Relaxed point defects in ZnBeS2 (Pmc21)

Each is one defect in a periodic cell, named by the atoms that it adds and removes. Nearby atoms may have rearranged, and its site needn't be the most stable one. Unless it was free, the lattice is the bulk crystal's, which may come from another functional.

P in place of one S atom (Be16PS31Zn16, charge +3), loosely relaxed in r2SCAN:
64
Lattice="-7.1994 6.2983 5.9568 -7.1994 6.2983 -5.9568 -7.1994 -6.2983 5.9568" pbc="T T T"
S -9.036 5.368 -3.822
Be -8.994 7.305 -2.962
Zn -10.825 4.23 -2.859
Zn -7.188 4.704 -2.793
S -12.59 7.255 -0.95
S -8.993 7.197 -0.855
S -5.365 0.935 -0.769
S -1.79 0.892 -0.836
S -7.236 4.298 -0.598
S -10.939 4.359 -0.528
Be -12.859 5.358 -0.205
Zn -14.377 2.031 -0.01
Zn -10.807 2.098 -0.021
Zn -7.223 2.06 0.021
Zn -3.526 2.094 0.043
Be -9.078 5.29 0.01
Zn -10.789 8.345 -0.01
P -13.846 5.778 1.828
S -16.006 5.396 1.923
S -12.554 -0.935 2.1
S -8.99 -0.906 2.099
S -5.376 -0.926 2.124
S -9.01 5.386 2.131
S -14.198 7.884 2.24
S -14.351 1.965 2.329
S -10.788 1.971 2.303
S -7.186 2.016 2.32
S -3.553 1.98 2.332
S -10.723 8.267 2.33
Zn -7.197 -2.125 2.862
Be -8.97 1.008 2.941
Be -5.389 1.015 2.908
Zn -10.75 -2.067 2.978
Be -12.55 0.993 2.984
Zn -7.143 4.249 2.977
Be -16.257 7.277 3.006
Be -8.932 7.289 3.031
Zn -10.46 4.022 3.148
Zn -18.086 4.099 3.088
Zn -14.235 4.009 3.282
Be -12.402 7.748 3.284
S -12.581 0.895 5.092
S -9.003 0.929 5.052
S -19.771 7.2 5.098
S -16.193 7.204 5.072
S -7.301 -2.083 5.167
S -10.84 -2.013 5.281
S -17.983 4.291 5.34
S -7.195 4.328 5.32
S -10.796 4.291 5.351
S -14.393 4.267 5.46
Be -9.047 -1.036 5.737
Zn -7.187 2.11 5.788
Be -19.79 5.292 5.934
Be -12.59 -1.015 5.955
Zn -14.382 1.982 6.01
Zn -10.799 2.046 5.988
Be -16.207 5.298 5.964
Be -12.579 5.261 5.992
Be -8.99 5.286 5.969
S -12.493 -0.92 8.075
S -14.353 1.925 8.303
S -10.749 2.007 8.307
Be -12.545 1.001 8.954

P in place of one S atom (Be16PS31Zn16, atomic moments summing to 0.6 μB), relaxed in r2SCAN:
64
Lattice="-7.1994 6.2983 5.9568 -7.1994 6.2983 -5.9568 -7.1994 -6.2983 5.9568" pbc="T T T"
S -9.013 5.374 -3.84
Zn -10.804 4.214 -2.964
Zn -7.205 4.25 -2.952
Be -9.03 7.314 -2.968
S -8.995 0.918 -0.86
S -5.396 0.916 -0.86
S -12.605 7.212 -0.865
S -9.026 7.204 -0.84
S -10.803 4.294 -0.643
S -7.196 4.307 -0.634
Zn -14.4 2.059 0.023
Zn -10.813 2.061 0.016
Zn -7.192 2.072 0.016
Zn -3.583 2.059 0.02
Be -12.604 5.286 -0.018
Be -9.008 5.287 0
Zn -14.392 8.372 0.018
Zn -10.817 8.369 0.019
S -9.002 -0.912 2.112
S -5.407 -0.927 2.117
S -12.625 -0.848 2.12
S -16.163 5.344 2.121
S -12.576 5.394 2.108
S -8.989 5.388 2.115
P -14.422 1.932 2.296
S -10.744 2.018 2.342
S -7.191 2.004 2.338
S -3.631 1.991 2.339
S -14.391 8.305 2.341
S -10.815 8.317 2.339
Zn -7.208 -2.08 2.988
Zn -10.809 -2.04 3.002
Be -8.968 1.011 2.977
Be -5.406 1.002 2.97
Be -12.505 1.08 3.029
Zn -17.986 4.219 2.994
Zn -14.328 4.221 3.02
Zn -10.779 4.247 3.006
Zn -7.191 4.239 3.006
Be -16.174 7.293 2.979
Be -12.596 7.319 2.98
Be -9 7.314 2.965
S -12.581 0.923 5.122
S -8.987 0.912 5.098
S -19.794 7.216 5.064
S -9.005 7.209 5.066
S -10.797 -1.997 5.319
S -7.199 -1.994 5.298
S -18.006 4.307 5.319
S -14.397 4.299 5.333
S -10.798 4.302 5.322
S -7.197 4.307 5.326
Be -8.986 -1.018 5.948
Be -19.803 5.315 5.944
Be -16.207 5.292 5.947
Be -9.002 5.3 5.947
Be -12.593 -1.011 5.958
Zn -14.418 2.054 5.964
Zn -10.775 2.074 5.979
Be -12.596 5.289 5.956
S -12.587 -0.924 8.074
S -14.396 1.992 8.285
S -10.776 1.975 8.295
Be -12.59 1.004 8.915

P in place of one S atom (Be16PS31Zn16, charge +2, atomic moments summing to 0.6 μB), relaxed in r2SCAN:
64
Lattice="-7.1994 6.2983 5.9568 -7.1994 6.2983 -5.9568 -7.1994 -6.2983 5.9568" pbc="T T T"
S -9.048 5.384 -3.834
Be -9.012 7.33 -2.969
Zn -10.829 4.205 -2.917
Zn -7.2 4.677 -2.812
S -12.553 7.269 -0.981
S -8.987 7.213 -0.854
S -1.766 0.916 -0.845
S -5.35 0.946 -0.747
S -10.86 4.33 -0.594
S -7.225 4.295 -0.609
Be -12.685 5.388 -0.154
Zn -14.362 2.082 0.006
Zn -10.794 2.079 -0.023
Zn -7.219 2.056 0.019
Zn -3.516 2.109 0.045
Be -9.053 5.298 -0.003
Zn -10.778 8.38 -0.007
P -13.088 5.798 1.952
S -12.564 -0.911 2.102
S -9.001 -0.906 2.107
S -5.404 -0.939 2.116
S -16.264 5.27 2.101
S -9.051 5.398 2.125
S -14.15 7.694 2.159
S -14.373 2.003 2.337
S -10.81 1.991 2.311
S -7.212 2.009 2.322
S -3.584 1.984 2.332
S -10.704 8.31 2.34
Be -5.39 1.01 2.895
Zn -7.22 -2.084 2.961
Zn -10.775 -2.043 3.009
Be -12.584 1.028 2.986
Be -8.986 1.001 2.97
Zn -7.214 4.234 3.002
Be -16.245 7.144 2.992
Be -8.928 7.32 3.011
Zn -10.572 4.08 3.131
Zn -14.47 4.174 3.087
Be -12.343 7.512 3.242
S -12.59 0.912 5.098
S -9.003 0.913 5.088
S -19.782 7.21 5.09
S -16.187 7.204 5.074
S -10.818 -1.99 5.308
S -7.238 -1.998 5.274
S -18.003 4.307 5.327
S -7.208 4.307 5.338
S -14.406 4.296 5.356
S -10.803 4.298 5.356
Zn -7.162 2.071 5.805
Be -9.02 -1.028 5.909
Be -19.794 5.293 5.931
Be -12.597 -1.004 5.965
Zn -10.794 2.046 5.995
Zn -14.387 2.051 5.989
Be -16.207 5.29 5.958
Be -12.605 5.268 5.98
Be -8.99 5.301 5.96
S -12.617 -0.919 8.079
S -14.356 1.981 8.297
S -10.729 1.976 8.308
Be -12.565 1.003 8.938
Zn -10.881 -2.126 8.981

P in place of one S atom (Be40PS79Zn40, charge -1), relaxed in r2SCAN:
160
Lattice="14.3987 0 0 7.1994 6.2983 -11.9135 7.1994 12.5965 5.9568" pbc="T T T"
S 8.999 5.381 -9.797
S 12.602 5.371 -9.796
S 16.198 5.376 -9.795
S 19.795 5.372 -9.796
S 10.816 8.283 -9.564
S 14.4 8.29 -9.578
S 17.996 8.291 -9.577
S 21.581 8.282 -9.565
Be 9 7.321 -8.95
Be 12.593 7.302 -8.945
Be 16.199 7.306 -8.945
Be 19.804 7.303 -8.945
Zn 14.389 10.53 -8.925
Zn 18.003 10.532 -8.924
Zn 10.721 10.57 -8.944
Zn 21.678 10.567 -8.941
S 9.002 7.215 -6.816
S 12.6 7.21 -6.819
S 16.201 7.212 -6.821
S 19.803 7.21 -6.819
S 12.6 13.511 -6.816
S 16.198 13.512 -6.817
S 19.797 13.511 -6.815
S 23.398 13.521 -6.795
S 7.202 4.3 -6.602
S 10.799 4.3 -6.602
S 14.399 4.298 -6.601
S 18.001 4.298 -6.602
S 10.815 10.596 -6.585
S 14.402 10.599 -6.599
S 17.996 10.598 -6.597
S 21.585 10.596 -6.583
S 14.4 16.901 -6.598
S 17.998 16.901 -6.599
S 21.597 16.903 -6.597
S 25.2 16.903 -6.596
Be 5.402 5.291 -5.964
Be 9.001 5.295 -5.963
Be 12.599 5.291 -5.964
Be 16.2 5.288 -5.963
Be 12.594 11.581 -5.96
Be 16.199 11.583 -5.963
Be 19.804 11.581 -5.96
Be 23.399 11.579 -5.974
Be 16.199 17.897 -5.964
Be 19.799 17.89 -5.963
Be 23.398 17.886 -5.963
Be 26.997 17.891 -5.963
Zn 7.205 8.378 -5.946
Zn 10.803 8.378 -5.946
Zn 14.4 8.367 -5.947
Zn 18.008 8.366 -5.948
Zn 14.395 14.663 -5.946
Zn 18.002 14.664 -5.947
Zn 21.602 14.663 -5.946
Zn 25.194 14.663 -5.945
S 5.403 5.382 -3.845
S 8.999 5.381 -3.838
S 12.595 5.382 -3.845
S 16.2 5.381 -3.847
S 8.999 11.671 -3.836
S 12.601 11.677 -3.832
S 16.197 11.673 -3.836
S 19.795 11.676 -3.831
S 3.596 1.995 -3.624
S 7.197 1.998 -3.619
S 10.8 1.996 -3.62
S 14.399 1.997 -3.623
S 7.2 8.29 -3.617
S 10.798 8.291 -3.617
S 14.392 8.295 -3.628
S 18.003 8.296 -3.629
S 14.398 14.588 -3.62
S 17.997 14.588 -3.621
S 21.597 14.585 -3.618
S 25.195 14.585 -3.617
Zn 7.199 4.232 -2.958
Zn 10.8 4.23 -2.959
Zn 14.395 4.232 -2.961
Zn 18.004 4.229 -2.962
Be 8.999 7.306 -2.979
Be 12.598 7.305 -2.98
Be 16.198 7.314 -2.994
Be 19.799 7.306 -2.981
Zn 10.799 10.522 -2.963
Zn 14.396 10.52 -2.954
Zn 17.998 10.52 -2.954
Zn 21.599 10.522 -2.964
Be 12.598 13.601 -2.983
Be 16.198 13.6 -2.985
Be 19.797 13.6 -2.984
Be 23.397 13.593 -2.985
Zn 14.401 16.826 -2.968
Zn 17.996 16.825 -2.969
Zn 21.598 16.816 -2.967
Zn 25.198 16.817 -2.967
S 1.8 0.928 -0.855
S 5.391 0.92 -0.859
S 8.998 0.919 -0.858
S 12.605 0.922 -0.857
S 5.393 7.217 -0.86
S 8.998 7.217 -0.856
S 12.604 7.215 -0.86
S 16.196 7.223 -0.896
S 12.601 13.514 -0.86
S 16.2 13.513 -0.86
S 19.799 13.514 -0.86
S 23.399 13.509 -0.86
S 3.614 4.301 -0.668
S 14.386 4.302 -0.667
S 7.203 4.301 -0.642
S 10.796 4.303 -0.643
S 10.802 10.597 -0.637
S 14.401 10.596 -0.635
S 17.998 10.595 -0.635
S 21.597 10.599 -0.638
Zn 3.597 2.095 0.04
Zn 7.192 2.069 0.015
Zn 10.801 2.072 0.015
Zn 14.403 2.096 0.039
Be 5.395 5.287 0.004
Be 8.999 5.288 -0.002
Be 12.605 5.286 0.006
Be 16.2 5.294 0.009
Zn 14.418 8.348 0.034
Zn 17.975 8.348 0.032
Zn 7.188 8.363 0.016
Zn 10.808 8.36 0.017
Be 9.001 11.583 -0.004
Be 12.603 11.586 -0.004
Be 16.199 11.585 -0.001
Be 19.796 11.587 -0.004
Zn 10.799 14.66 0.017
Zn 14.401 14.663 0.017
Zn 18 14.664 0.016
Zn 21.601 14.66 0.018
S 5.417 5.378 2.116
S 8.997 5.38 2.118
S 12.581 5.375 2.118
P 16.198 5.408 2.096
S 9.001 11.682 2.12
S 12.595 11.69 2.118
S 16.199 11.682 2.123
S 19.805 11.689 2.118
S 7.203 8.299 2.337
S 10.795 8.298 2.338
S 14.383 8.315 2.345
S 18.012 8.316 2.344
Be 5.395 7.299 2.963
Be 8.999 7.305 2.968
Be 12.603 7.297 2.963
Be 16.198 7.289 2.977
Zn 7.202 10.528 2.994
Zn 10.803 10.527 2.994
Zn 14.389 10.526 2.991
Zn 18.011 10.527 2.992
Be 8.998 13.608 2.98
Be 12.593 13.609 2.976
Be 16.198 13.605 2.975
Be 19.803 13.608 2.977

P in place of one S atom (Be40PS79Zn40, charge +1), relaxed in r2SCAN:
160
Lattice="14.3987 0 0 7.1994 6.2983 -11.9135 7.1994 12.5965 5.9568" pbc="T T T"
S 8.998 5.394 -9.799
S 12.574 5.406 -9.799
S 16.182 5.369 -9.793
S 19.802 5.385 -9.794
S 14.37 8.306 -9.584
S 17.961 8.253 -9.589
S 21.582 8.3 -9.584
S 10.746 8.358 -9.589
Be 8.969 7.318 -8.942
Be 12.572 7.334 -8.945
Be 16.169 7.294 -8.945
Be 19.785 7.307 -8.943
Zn 14.361 10.537 -8.918
Zn 17.89 10.453 -8.9
Zn 21.598 10.52 -8.92
Zn 10.866 10.531 -8.817
S 8.99 7.217 -6.823
S 12.585 7.226 -6.832
S 16.185 7.22 -6.828
S 19.802 7.217 -6.825
S 12.628 13.527 -6.805
S 16.216 13.513 -6.821
S 19.819 13.489 -6.841
S 23.472 13.545 -6.727
S 7.193 4.303 -6.602
S 10.789 4.305 -6.612
S 14.387 4.307 -6.614
S 17.996 4.308 -6.597
S 10.788 10.616 -6.552
S 14.388 10.611 -6.601
S 17.983 10.597 -6.594
S 21.597 10.599 -6.59
S 14.405 16.907 -6.6
S 17.999 16.89 -6.597
S 21.593 16.89 -6.58
S 25.213 16.916 -6.572
Be 5.396 5.294 -5.964
Be 8.991 5.29 -5.969
Be 12.587 5.294 -5.981
Be 16.191 5.291 -5.981
Zn 14.387 8.375 -5.958
Zn 18.003 8.363 -5.964
Be 16.195 11.589 -5.956
Be 19.798 11.568 -5.96
Zn 21.603 14.634 -5.951
Be 16.198 17.893 -5.96
Be 19.765 17.904 -5.95
Be 27.016 17.909 -5.954
Zn 10.787 8.346 -5.931
Zn 7.198 8.366 -5.937
Be 12.615 11.606 -5.937
Be 23.378 11.589 -5.929
Zn 14.432 14.68 -5.932
Zn 18.013 14.654 -5.946
Zn 25.271 14.701 -5.87
Be 23.415 17.894 -5.94
S 12.582 5.387 -3.863
S 16.191 5.388 -3.867
S 5.391 5.384 -3.838
S 8.986 5.386 -3.848
S 8.99 11.683 -3.821
S 12.599 11.682 -3.819
S 16.188 11.677 -3.83
S 19.795 11.68 -3.843
S 18.014 8.305 -3.654
S 3.595 2.013 -3.62
S 7.202 1.993 -3.619
S 10.811 2.008 -3.631
S 14.411 2 -3.632
S 7.201 8.297 -3.62
S 10.794 8.296 -3.62
S 14.387 8.299 -3.641
S 14.405 14.595 -3.615
S 18.001 14.591 -3.631
S 21.593 14.597 -3.637
S 25.212 14.601 -3.58
Be 16.211 7.33 -3.067
Zn 7.191 4.24 -2.966
Zn 10.787 4.241 -2.977
Zn 14.384 4.235 -3.003
Zn 17.981 4.251 -2.963
Be 8.995 7.307 -2.985
Be 12.594 7.301 -2.999
Be 19.801 7.313 -2.995
Zn 10.793 10.526 -2.96
Zn 14.396 10.514 -2.954
Zn 17.997 10.527 -2.974
Zn 21.587 10.524 -2.957
Be 12.611 13.608 -2.967
Be 16.201 13.606 -2.988
Be 19.797 13.604 -2.993
Be 23.399 13.612 -2.977
Zn 14.401 16.831 -2.964
Zn 17.984 16.823 -2.97
Zn 21.573 16.828 -2.968
Zn 25.203 16.841 -2.953
S 16.247 7.254 -0.975
S 1.791 0.92 -0.866
S 5.379 0.931 -0.859
S 8.982 0.91 -0.866
S 12.597 0.931 -0.865
S 5.409 7.224 -0.867
S 9.002 7.211 -0.862
S 12.59 7.193 -0.871
S 16.198 13.508 -0.863
S 19.799 13.52 -0.874
S 23.399 13.515 -0.857
S 12.608 13.507 -0.847
S 10.764 4.289 -0.66
S 14.368 4.306 -0.691
S 3.555 4.332 -0.626
S 7.167 4.308 -0.644
S 10.805 10.593 -0.637
S 14.401 10.565 -0.6
S 18.006 10.61 -0.647
S 21.6 10.605 -0.636
Be 16.133 5.371 -0.106
Zn 14.435 8.308 -0.085
Zn 3.568 2.099 -0.005
Zn 7.19 2.079 0.012
Zn 10.79 2.067 0.009
Zn 14.396 2.087 0.008
Be 5.366 5.302 -0.023
Be 8.976 5.285 -0.015
Be 12.562 5.25 -0.028
Zn 7.211 8.373 0.008
Zn 10.803 8.359 0.005
Zn 18.014 8.38 -0.008
Be 9.004 11.588 -0.007
Be 12.601 11.579 -0.022
Be 16.207 11.583 -0.033
Be 19.807 11.601 -0.014
Zn 10.798 14.671 0.01
Zn 14.407 14.672 0.012
Zn 18.003 14.67 0.004
Zn 21.596 14.67 0.006
P 15.88 5.721 2.014
S 12.486 5.224 2.105
S 5.337 5.413 2.116
S 8.953 5.375 2.109
S 9.026 11.672 2.119
S 12.565 11.686 2.111
S 16.267 11.688 2.102
S 19.834 11.71 2.109
S 14.666 7.592 2.188
S 7.264 8.303 2.334
S 10.888 8.251 2.33
S 18.144 8.38 2.336
Be 12.588 7.089 2.966
Be 5.484 7.34 2.991
Be 9.044 7.293 2.97
Zn 7.219 10.537 2.996
Zn 10.791 10.481 3.007
Zn 18.076 10.583 3.041
Be 9.004 13.606 2.968
Be 12.576 13.642 2.974
Be 16.225 13.642 2.969
Be 19.816 13.628 2.97
Zn 14.419 10.981 3.132
Be 16.569 7.369 3.163
